Relaxed structures from a DFT study of a stack of α-In2Se3-type In2S3 (fourfold side down), α-In2Se3-type In2S3 (fourfold side down) and α-In2Se3-type In2S3 (fourfold side up) (bottom to top) in AbBcA BcCaB CbAaC stacking; sites lettered from the bottom, anions in capitals

They can include metastable forms, forms that only their symmetry keeps from distorting, and reference structures, such as a clean host or a free molecule. Many lattices were held, and may come from another functional.

A free-standing sheet (6 In and 9 S atoms), relaxed in r2SCAN+rVV10:
15
Lattice="3.3495 -1.9338 0 3.3495 1.9338 0 0 0 40" pbc="T T F"
S 0 0 7.482
In 2.233 0 8.627
S 2.233 0 11.012
In 4.466 0 12.639
S 0 0 13.842
S 2.233 0 16.824
In 4.466 0 17.965
S 4.466 0 20.35
In 0 0 21.976
S 2.233 0 23.178
S 4.466 0 26.159
In 2.233 0 27.359
S 0 0 28.988
In 0 0 31.372
S 4.466 0 32.519

A free-standing sheet (6 In and 9 S atoms), relaxed in rev-vdW-DF2:
15
Lattice="3.3693 -1.9453 0 3.3693 1.9453 0 0 0 40" pbc="T T F"
S 0 0 7.5
In 2.246 0 8.662
S 2.246 0 11.072
In 4.492 0 12.691
S 0 0 13.918
S 2.246 0 16.794
In 4.492 0 17.954
S 4.492 0 20.364
In 0 0 21.983
S 2.246 0 23.208
S 4.492 0 26.084
In 2.246 0 27.306
S 0 0 28.93
In 0 0 31.338
S 4.492 0 32.503

A free-standing sheet (6 In and 9 S atoms), relaxed in optB86b-vdW:
15
Lattice="3.3621 -1.9411 0 3.3621 1.9411 0 0 0 40" pbc="T T F"
S 0 0 7.488
In 2.241 0 8.654
S 2.241 0 11.062
In 4.483 0 12.681
S 0 0 13.91
S 2.241 0 16.792
In 4.483 0 17.955
S 4.483 0 20.363
In 0 0 21.982
S 2.241 0 23.209
S 4.483 0 26.093
In 2.241 0 27.316
S 0 0 28.941
In 0 0 31.346
S 4.483 0 32.515

A free-standing sheet (6 In and 9 S atoms), relaxed in LDA:
15
Lattice="3.3121 -1.9122 0 3.3121 1.9122 0 0 0 40" pbc="T T F"
S 0 0 7.78
In 2.208 0 8.926
S 2.208 0 11.303
In 4.416 0 12.886
S 0 0 14.102
S 2.208 0 16.839
In 4.416 0 17.985
S 4.416 0 20.363
In 0 0 21.946
S 2.208 0 23.159
S 4.416 0 25.903
In 2.208 0 27.112
S 0 0 28.702
In 0 0 31.075
S 4.416 0 32.226
